Relaxed structures: amorphous Si50Sb11Te20Se19

A learned potential made each cell by melting and quenching, and DFT then relaxed it at 0 K.

A cell of the glass, with its volume free (Sb10Se19Si49Te20), relaxed in r2SCAN+rVV10:
98
Lattice="14.1518 0 0 0 14.1518 0 0 0 14.1518" pbc="T T T"
Si 7.266 10.739 0.045
Sb 7.341 1.841 0.082
Te 8.056 4.7 0.065
Se 0.582 6.029 0.206
Si 0.428 1.046 0.706
Si 11.64 3.189 0.668
Si 2.685 1.855 0.986
Sb 3.079 6.037 1.021
Te 10.28 13.422 0.958
Si 9.741 1.798 1.128
Te 11.213 5.606 1.165
Sb 0.347 12.775 1.67
Se 3.877 0.189 1.83
Se 8.224 7.624 1.802
Si 13.219 2.32 2.127
Si 2.704 3.797 2.382
Te 8.201 10.159 2.367
Si 12.262 13.23 2.875
Sb 6.617 4.157 3.143
Se 11.332 8.327 3.278
Si 0.607 3.532 3.375
Si 9.584 1.64 3.479
Si 7.008 6.75 3.543
Si 11.61 6.057 3.593
Si 11.891 1.244 3.743
Se 0.938 8.998 3.687
Te 8.406 13.622 3.714
Te 4.946 8.211 3.77
Sb 2.082 13.687 3.942
Si 4.216 4.209 4.196
Si 13.703 5.32 4.411
Si 12.962 9.268 4.54
Si 1.252 6.969 4.743
Te 11.742 11.551 4.706
Si 8.62 3.397 4.758
Si 3.562 6.399 4.841
Si 0.987 1.798 4.971
Si 9.848 5.399 5.103
Te 4.854 0.566 5.213
Se 8.228 6.995 5.47
Sb 12.843 1.51 6.147
Si 4.257 2.851 6.142
Si 12.957 4.158 6.329
Te 5.462 11.26 6.272
Te 0.796 12.513 6.457
Se 12.784 8.344 6.673
Si 2.041 2.789 6.842
Si 0.68 7.246 6.946
Si 8.162 2.664 6.992
Te 4.34 6.079 7.227
Se 8.196 0.368 7.3
Sb 11.035 5.467 7.415
Si 4.706 13.381 7.412
Si 5.944 2.807 7.752
Sb 0.667 4.754 8.027
Se 1.717 8.94 8.08
Si 2.463 13.231 8.132
Si 5.47 9.797 8.314
Si 6.242 0.617 8.535
Si 3.817 8.164 8.548
Si 9.733 3.539 8.556
Te 7.671 8.586 8.604
Te 2.202 1.482 9.147
Se 11.129 1.932 9.485
Sb 13.243 12.765 9.546
Se 5.395 4.053 9.569
Se 11.145 9.647 9.719
Se 9.274 12.878 9.91
Sb 1.702 11.563 10.046
Se 8.973 5.07 10.103
Te 5.237 10.967 10.541
Se 6.156 0.352 10.812
Te 13.117 6.62 10.774
Si 0.362 0.435 10.938
Si 3.825 7.633 10.887
Si 9.945 0.662 11.049
Si 7.204 3.919 10.957
Si 7.085 9.218 10.965
Te 2.673 5.278 11.059
Si 10.217 11.234 11.151
Si 7.839 1.723 11.631
Si 11.862 8.628 11.635
Si 12.227 12.099 11.886
Si 5.848 7.597 12.13
Se 2.199 8.726 12.144
Te 2.134 13.318 12.209
Si 0.983 6.797 12.268
Si 8.686 10.015 12.454
Si 6.23 5.294 12.608
Se 12.463 3.454 12.696
Si 13.396 1.363 12.817
Te 9.797 7.769 12.801
Si 11.526 14.096 12.817
Se 3.699 2.356 13.087
Si 4.045 4.604 13.18
Te 13.122 10.182 13.263
Se 6.517 12.775 13.928
Te 5.236 9.128 14.041

A cell of the glass, with its volume free (Sb12Se19Si51Te20), relaxed in r2SCAN+rVV10:
102
Lattice="14.2863 0 0 0 14.2863 0 0 0 14.2863" pbc="T T T"
Si 8.275 0.36 0.146
Sb 8.368 6.285 0.096
Si 4.002 5.355 0.38
Te 8.223 10.518 0.449
Se 13.554 13.651 0.551
Te 3.412 10.173 0.898
Sb 0.159 3.186 1.514
Si 11.502 13.315 1.572
Si 10.222 2.691 1.943
Se 13.405 10.169 1.928
Sb 5.627 8.885 1.985
Te 2.943 14.033 2.118
Si 6.387 2.171 2.234
Sb 12.012 4.551 2.307
Sb 6.995 13.908 2.365
Si 9.513 9.987 2.558
Si 0.447 13.688 2.565
Si 3.835 5.148 2.735
Sb 7.249 5.662 2.654
Te 10.68 7.75 2.68
Si 11.496 11.246 2.662
Te 0.364 7.138 2.946
Si 8.244 3.316 2.953
Si 1.508 4.88 3.048
Si 10.697 0.672 3.089
Si 14.188 1.486 3.477
Si 0.061 11.52 3.537
Si 4.785 3.123 3.669
Si 4.266 7.319 3.666
Te 5.818 10.963 3.96
Si 3.429 1.254 4.151
Si 9.028 6.65 4.267
Si 8.856 14.106 4.275
Si 2.144 8.048 4.493
Si 8.192 10.265 4.504
Si 12.206 1.602 4.664
Te 2.028 10.607 4.823
Si 11.829 3.93 4.855
Si 1.438 1.856 5.126
Sb 12.109 11.693 5.174
Si 8.226 3.229 5.264
Si 1.447 4.174 5.268
Si 9.329 12.096 5.474
Si 9.821 4.901 5.646
Si 5.598 7.542 5.605
Si 7.878 8.203 5.636
Se 4.592 0.044 5.741
Si 5.962 3.429 5.724
Se 12.324 9.163 5.789
Se 8.783 1.182 6.141
Sb 13.578 5.21 6.343
Si 5.327 5.467 6.595
Se 12.581 0.545 6.691
Si 3.039 5.07 6.709
Si 0.599 0.81 7.035
Sb 1.866 7.39 7.038
Si 4.945 1.828 7.197
Te 4.203 8.938 7.237
Te 6.507 11.766 7.373
Si 8.998 11.833 7.765
Se 1.541 13.16 7.777
Si 8.571 7.857 7.889
Si 12.031 9.468 8.042
Si 3.226 3.279 8.21
Sb 10.011 5.636 8.18
Si 9.79 9.764 8.602
Si 1.127 2.336 8.699
Si 13.706 3.897 8.679
Si 6.072 5.38 8.82
Te 8.012 3.755 8.858
Se 12.639 7.442 8.933
Se 9.276 13.671 9.106
Se 5.641 0.934 9.244
Se 11.731 2.848 9.192
Se 1.127 10.021 9.155
Si 6.985 13.319 9.333
Te 6.845 7.614 9.727
Si 13.252 10.485 9.762
Si 1.055 13.489 10.026
Te 4.22 4.412 10.272
Te 12.954 12.85 10.562
Se 1.171 1.365 10.769
Te 14.182 4.976 10.942
Te 9.815 9.828 11.107
Si 11.841 3.973 11.246
Si 2.088 10.402 11.166
Te 6.551 11.815 11.21
Sb 12.366 8.518 11.285
Se 2.748 12.578 11.278
Se 3.81 8.923 11.407
Se 10.437 5.575 11.753
Te 11.767 1.922 12.784
Sb 7.86 3.889 12.888
Te 6.193 0.341 13.001
Se 0.774 9.791 12.955
Si 2.702 8.588 13.391
Te 5.703 6.849 13.528
Se 2.113 6.396 13.778
Te 9.904 12.757 13.788
Se 3.807 3.206 13.88
Si 9.596 2.303 14.039
Si 6.009 2.595 14.267

A cell of the glass, with its volume free (Sb10Se19Si49Te20), relaxed in r2SCAN+rVV10:
98
Lattice="14.2095 0 0 0 14.2095 0 0 0 14.2095" pbc="T T T"
Si 3.489 3.973 0.034
Te 6.23 12.554 0.233
Si 11.66 14.054 0.308
Te 0.206 7.167 0.702
Si 6.813 4.71 0.841
Si 14.081 2.996 0.9
Sb 9.445 0.847 1.178
Te 2.24 2.136 1.281
Se 4.312 7.72 1.303
Si 4.706 5.426 1.513
Se 9.401 10.742 1.493
Se 13.065 12.744 1.603
Si 9.67 4.604 1.985
Te 6.171 2.504 2.157
Se 11.746 5.519 2.273
Te 8.077 6.516 2.296
Sb 6.054 10.927 2.52
Si 9.554 12.823 2.496
Si 12.999 3.691 2.903
Te 1.766 9.95 3.184
Se 2.216 5.436 3.458
Te 3.592 11.96 3.532
Si 11.728 12.689 3.453
Si 5.449 4.384 3.682
Sb 9.156 2.677 3.767
Te 7.447 13.086 4.009
Si 11.65 2.314 4.348
Si 0.271 4.683 4.409
Te 12.019 10.383 4.417
Te 0.789 0.651 4.625
Si 12.511 0.162 4.892
Si 3.688 4.74 5.116
Sb 2.041 8.146 5.411
Te 7.179 4.724 5.508
Sb 13.529 6.849 5.537
Si 0.63 2.877 5.876
Sb 5.019 6.799 6.094
Si 8.205 11.872 6.127
Si 10.287 10.683 6.228
Se 6.438 10.415 6.472
Se 9.83 8.485 6.629
Te 12.288 3.335 6.684
Si 2.666 3.491 6.853
Se 4.588 0.128 7.107
Te 1.967 10.349 7.113
Si 12.371 13.756 7.189
Se 9.029 1.438 7.278
Si 8.24 13.536 7.826
Si 11.344 11.794 8.006
Si 11.205 1.348 8.053
Si 3.999 2.065 8.17
Te 14.022 6.046 8.207
Se 0.203 13.945 8.255
Si 2.165 5.132 8.476
Si 3.848 6.779 8.477
Si 6.211 11.06 8.707
Si 6.074 13.416 8.688
Se 5.834 3.286 8.885
Si 9.304 8.566 8.857
Si 2.837 8.843 8.917
Se 7.827 6.826 9.032
Se 12.817 10.34 8.964
Si 9.583 12.44 9.378
Si 8.294 10.534 9.767
Se 2.532 1.669 9.907
Se 9.138 3.942 10.248
Se 10.961 7.636 10.157
Si 11.682 1.138 10.334
Te 2.727 12.249 10.315
Sb 4.524 10.109 10.443
Si 13.479 13.832 10.423
Si 2.499 3.887 10.464
Sb 0.937 8.227 10.613
Si 4.793 4.203 10.717
Si 9.282 6.169 10.725
Se 5.765 13.993 10.781
Sb 5.114 6.788 10.864
Si 13.271 11.516 10.935
Si 10.002 13.924 11.09
Si 1.191 10.666 11.536
Te 12.716 4.974 11.705
Si 2.75 6.992 12.022
Si 11.757 2.673 12.09
Te 7.906 9.795 12.16
Si 9.456 2.945 12.324
Te 0.739 0.328 12.424
Sb 8.048 0.77 12.379
Si 2.072 4.822 12.581
Se 11.887 10.761 12.595
Te 5.29 2.867 12.84
Si 10.624 12.658 12.929
Se 8.98 6.576 12.967
Si 13.031 1.483 13.631
Si 0.069 4.924 13.708
Si 8.575 11.688 13.726
Te 2.085 10.555 13.919
Si 8.852 4.491 13.961
Si 2.486 8.029 14.084

A cell of the glass, with its volume free (Sb12Se19Si51Te20), relaxed in r2SCAN+rVV10:
102
Lattice="14.3809 0 0 0 14.3809 0 0 0 14.3809" pbc="T T T"
Si 3.93 1.224 0.17
Se 4.732 11.116 0.211
Sb 8.625 5.12 0.513
Se 1.889 6.911 0.461
Si 5.365 8.903 0.485
Si 2.446 10.762 0.467
Te 7.728 13.033 0.836
Sb 11.079 6.568 0.956
Te 6.135 2.044 1.059
Te 13.309 9.53 1.145
Te 7.75 8.645 1.286
Si 0.44 5.362 1.397
Si 1.378 12.743 1.357
Si 1.922 3.577 1.618
Si 2.748 0.219 1.899
Se 4.403 8.177 2.438
Si 2.48 9.417 2.421
Se 1.171 1.713 2.684
Te 8.998 3.518 3.111
Te 3.651 4.816 3.075
Si 0.33 8.637 3.062
Si 10.687 5.386 3.253
Se 0.103 12.746 3.358
Si 7.947 12.825 3.383
Si 5.649 1.443 3.484
Si 0.103 6.353 3.466
Se 4.218 14.01 3.564
Se 10.378 8.905 3.756
Se 10.157 12.414 3.893
Se 3.166 10.812 4.143
Te 7.009 6.805 4.305
Si 12.66 5.345 4.545
Te 6.819 10.862 4.546
Si 9.515 6.941 4.566
Si 7.44 0.464 4.651
Si 4.804 3.239 4.743
Si 1.926 5.739 4.832
Si 9.285 10.558 4.905
Si 1.12 11.373 4.919
Te 13.448 3.014 5.063
Se 14.139 9.539 5.09
Sb 9.563 1.784 5.463
Si 6.415 4.716 5.663
Sb 3.53 7.494 5.938
Si 1.106 4.005 6.217
Se 12.525 6.658 6.4
Sb 3.138 2.431 6.604
Te 6.075 0.046 6.8
Si 8.053 3.471 6.758
Si 10.284 6.704 6.763
Si 9.965 10.493 7.138
Te 11.988 12.044 7.164
Te 1.491 12.453 7.218
Si 5.103 5.765 7.285
Si 9.458 4.86 8.023
Si 7.331 1.777 8.2
Si 2.239 7.769 8.173
Se 10.208 8.487 8.213
Se 0.187 4.614 8.263
Sb 11.262 2.961 8.421
Si 3.774 4.251 8.422
Se 0.151 8.735 8.472
Te 6.458 7.352 8.74
Te 8.334 11.67 8.656
Si 10.336 13.203 8.696
Si 9.508 1.016 8.809
Si 2.037 5.656 9.136
Si 1.348 10.6 9.086
Sb 3.721 9.51 9.433
Te 2.467 1.055 9.594
Si 8.182 5.797 9.81
Si 6.276 2.283 10.283
Si 4.046 2.938 10.342
Se 13.265 14.319 10.486
Si 11.471 12.908 10.728
Si 9.047 0.864 11.127
Te 11.575 3.78 11.068
Si 7.359 4.162 11.244
Si 0.397 11.089 11.237
Te 12.274 10.535 11.256
Se 6.82 0.413 11.532
Si 1.959 6.131 11.456
Te 9.201 7.343 11.617
Sb 7.207 9.39 11.646
Si 3.137 8.269 11.696
Si 1.926 0.457 11.949
Si 9.336 3.031 11.941
Sb 13.708 6.545 12.037
Si 0.234 13.271 12.01
Si 3.522 4.447 12.144
Se 10.139 13.667 12.44
Si 5.278 7.887 12.73
Si 1.639 9.765 12.818
Se 3.838 14.008 12.898
Se 0.809 2.186 12.986
Sb 5.807 5.309 13.108
Si 0.253 8.193 13.804
Si 2.729 3.078 13.859
Sb 8.808 10.585 13.981
Sb 12.908 4.679 14.152
Te 9.696 2.59 14.349
Te 13.699 13.37 14.374

A cell of the glass, with its volume free (Sb10Se19Si49Te20), relaxed in r2SCAN+rVV10:
98
Lattice="14.0792 0 0 0 14.0792 0 0 0 14.0792" pbc="T T T"
Sb 11.873 5.872 0.193
Si 7.971 9.61 0.311
Si 10.112 10.521 0.314
Si 10.445 12.829 0.7
Si 2.258 6.517 0.79
Se 3.41 4.499 0.894
Si 6.112 10.939 0.851
Si 7.06 0.376 1.188
Te 12.941 12.72 1.254
Se 6.147 2.467 1.351
Sb 13.44 3.882 1.545
Si 4.489 9.428 1.575
Si 0.595 9.388 1.758
Se 9.985 2.394 1.863
Si 9.251 0.236 2.15
Te 1.433 1.363 2.161
Si 11.008 9.485 2.243
Si 7.952 8.425 2.315
Si 5.961 12.713 2.336
Sb 3.318 12.99 2.279
Si 11.311 7.159 2.439
Si 2.572 10.512 2.383
Te 8.971 6.154 2.489
Si 12.978 10.633 2.73
Si 2.975 3.33 2.831
Si 1.333 7.351 2.754
Si 11.736 2.941 3.273
Si 5.09 2.512 3.39
Si 0.147 5.476 3.431
Te 5.718 8.246 3.447
Se 9.192 9.908 3.599
Se 5.894 4.483 4.297
Si 12.304 6.23 4.424
Se 12.528 1.161 4.495
Si 6.683 13.089 4.522
Si 8.833 13.982 4.455
Si 0.623 1.872 4.609
Si 1.562 4.05 4.619
Si 2.109 10.262 4.653
Se 11.033 4.374 4.922
Sb 2.757 7.802 4.924
Si 3.208 13.391 4.919
Si 5.12 0.721 4.984
Te 13.758 10.902 5.106
Se 10.361 12.557 5.442
Se 8.617 1.977 5.461
Se 6.722 11.29 5.956
Se 3.503 11.418 6.054
Si 1.654 0.467 6.185
Si 4.964 4.293 6.39
Si 2.598 4.764 6.654
Te 12.675 7.131 6.768
Si 8.774 11.684 6.826
Si 5.205 1.964 6.978
Sb 1.387 7.093 7.302
Se 5.906 7.767 7.438
Se 0.081 13.424 7.422
Si 7.531 1.63 7.487
Se 13.724 3.346 7.482
Se 8.547 5.187 7.733
Si 3.082 1.368 7.867
Si 6.281 5.545 7.877
Te 9.541 9.556 7.895
Si 1.833 3.293 8.295
Te 11.017 0.415 8.356
Te 8.4 13.526 8.706
Si 8.528 3.222 8.94
Si 7.299 8.852 8.943
Te 0.031 10.047 9.519
Se 6.097 10.725 9.479
Se 3.079 13.869 9.508
Si 12.669 3.551 9.555
Si 0.772 14.059 9.567
Si 10.617 2.48 9.751
Te 5.227 4.883 10.067
Sb 11.85 11.525 10.243
Te 12.197 5.807 10.389
Si 0.143 2.087 10.569
Se 1.924 3.585 10.565
Se 8.044 7.536 10.65
Si 7.146 3.409 10.819
Te 5.933 1.233 11.274
Sb 0.228 12.294 11.444
Si 5.533 10.164 11.634
Te 3.232 9.156 11.805
Te 10.553 9.74 12.043
Sb 10.676 2.383 12.424
Sb 9.813 13.68 12.365
Si 7.05 8.554 12.48
Te 13.738 1.111 12.781
Te 8.416 4.16 12.793
Si 7.231 13.885 12.95
Sb 0.346 6.462 13.034
Si 5.616 12.114 12.977
Te 3.454 13.375 13.347
Te 14.008 9.227 13.428
Te 5.952 6.564 13.617
Si 3.886 7.95 13.948

A cell of the glass, with its volume free (Sb12Se19Si51Te20), relaxed in r2SCAN+rVV10:
102
Lattice="14.4421 0 0 0 14.4421 0 0 0 14.4421" pbc="T T T"
Si 4.282 6.474 0.019
Se 7.554 1.711 0.252
Se 6.49 7.033 0.549
Sb 14.088 11.127 0.57
Se 5.319 13.652 0.699
Te 3.576 4.203 0.832
Si 2.857 8.183 0.819
Si 3.673 12.019 0.858
Sb 10.705 12.967 1.028
Si 4.519 9.827 1.058
Si 8.708 0.268 1.648
Si 7.677 11.053 1.999
Si 6.967 13.261 2.339
Te 13.913 6.109 2.362
Te 13.621 1.331 2.62
Sb 11.833 8.444 2.58
Sb 10.059 3.982 2.661
Sb 7.309 4.727 2.681
Si 1.684 7.504 2.749
Si 0.687 11.438 2.947
Si 5.836 9.925 3.002
Si 2.782 12.441 2.95
Si 12.039 13.849 3.163
Te 9.873 11.047 3.261
Si 9.157 1.666 3.46
Si 1.05 9.378 3.97
Te 3.33 0.196 4.099
Te 3.246 6.028 4.133
Si 7.734 6.561 4.341
Si 4.27 11.204 4.251
Si 13.531 12.464 4.366
Si 10.56 0.338 4.706
Sb 9.933 7.983 4.729
Si 6.246 8.346 4.696
Si 13.31 9.02 4.707
Si 6.875 13.837 4.711
Si 13.418 5.233 4.788
Sb 7.058 2.037 4.976
Si 11.307 4.151 4.973
Si 13.784 1.657 5.133
Te 0.852 3.67 5.426
Si 2.83 9.768 5.414
Si 4.8 13.072 5.524
Si 4.153 7.864 5.622
Se 12.527 10.884 5.766
Si 11.636 2.03 5.895
Sb 9.043 13.174 6.128
Si 10.289 5.84 6.157
Si 13.371 7.193 6.169
Te 0.031 13.936 6.223
Se 7.292 9.698 6.303
Te 7.922 5.611 6.796
Te 3.618 1.985 7.278
Te 1.787 10.963 7.361
Sb 8.141 1.094 7.577
Se 11.508 7.396 7.64
Si 3.788 12.481 7.629
Si 10.627 1.813 7.988
Te 0.678 7.111 8.011
Te 4.593 7.072 7.96
Si 6.095 9.092 8.175
Si 3.291 14.437 8.857
Si 5.049 11.031 8.95
Se 11.697 0.075 9.069
Se 14.347 3.181 9.129
Se 10.63 3.876 9.068
Se 6.847 12.447 9.17
Si 4.559 2.618 9.518
Si 13.075 7.334 9.501
Te 6.652 3.939 9.66
Se 9.993 11.249 10.045
Se 1.292 14.289 9.953
Si 7.217 8.894 10.251
Se 4.945 0.503 10.375
Si 12.504 3.72 10.368
Te 9.249 7.434 10.522
Te 12.969 9.585 10.622
Si 1.098 2.023 10.739
Si 7.844 11.125 10.696
Se 3.966 10.301 10.883
Si 3.033 3.293 11.115
Te 2.375 5.731 11.121
Si 11.123 0.349 11.291
Se 8.904 1.044 11.34
Si 10.507 9.484 11.372
Te 12.696 5.949 11.522
Si 5.394 8.587 11.684
Si 12.23 2.198 12.089
Si 6.049 4.479 12.055
Si 4.597 6.395 12.161
Te 12.048 12.979 12.648
Se 7.406 12.153 12.7
Se 8.203 4.675 12.872
Te 0.09 1.978 13.033
Si 8.959 2.512 13.1
Sb 4.536 2.597 13.15
Sb 1.881 11.957 13.366
Sb 1.173 9.14 13.523
Se 10.107 9.594 13.692
Se 11.061 2.959 13.903
Si 6.065 9.048 13.885
Si 7.943 10.421 14.11
